Orthorhombic Mo2Pd2GeSi from first principles

This crystal was derived from Ta2Ni2GeSi (Pmc21; itself a constructed crystal) by replacing Ni by Pd, then replacing Ta by Mo.

We optimised the atoms and lattice with plane-wave r2SCAN, keeping the symmetry. For comparison we relaxed it with the hybrid HSE06, PBEsol and the machine-learned potential PET-OMat-S.

Computing times, on virtual CPUs of a shared AMD EPYC server
Method | k-points | One run
r2SCAN | 8×4×5 | 2.1 min on 1 CPU
PBEsol | 8×4×5 | 77 s on 1 CPU
r2SCAN+D3(BJ)-ATM | 8×4×5 | 4.4 min on 2 CPUs
HSEsol | 8×4×5 | 2 min on 6 CPUs
HSE06 | 8×4×5 | 2.3 min on 6 CPUs
PET-OMat-S | n/a | under 1 s on 1 CPU
One run is the wall time to compute the 12-atom cell from scratch, at fixed geometry with those k-points, plus any analysis of its bands, orbitals and charges, which differs between methods.

HSE06 tends to make a metal's bands too wide and its moments too large, so a GGA is often nearer to measurement. The density of states is a broadened average over interpolated bands, and can be 20% or more from the value at the Fermi level itself.

The crystal is orthorhombic (Pmc21). Its primitive cell in POSCAR format:
Mo2Pd2GeSi
1.0
3.9462 0 0
0 7.3978 0
0 0 6.019
Si Pd Ge Mo
2 4 2 4
Direct
0.5 0.1324 0.7414
0.5 0.8676 0.2414
0 0.3078 0.6341
0 0.6922 0.1341
0.5 0.1777 0.3425
0.5 0.8223 0.8425
0 0.3703 0.2294
0 0.6297 0.7294
0 0.072 0.0133
0 0.928 0.5133
0.5 0.4245 0.9536
0.5 0.5755 0.4536

Property | r2SCAN | HSE06 | PBEsol | PET-OMat-S
Formation energy (eV/atom) | −0.241 | −0.307 | −0.321 | −0.259
Volume per atom (Å³) | 14.64 | 14.47 | 14.42 | 14.92
Bulk modulus (GPa) | 216 | n/a | 222 | 192
Density of states within 0.4 eV of E_F (states/eV per atom) | 0.71 | 0.47 | 0.77 | n/a
Shear modulus (GPa) | 71 | n/a | 73 | 72
Debye temperature from elasticity (K) | 373 | n/a | 378 | 376
Highest phonon at Γ (cm⁻¹) | n/a | n/a | 391 | 377

It has no band gap in r2SCAN, and the states at the Fermi level are mainly Mo d. It has none in HSEsol or HSE06 either.

At 0 K, PBEsol finds no imaginary vibration at the zone centre.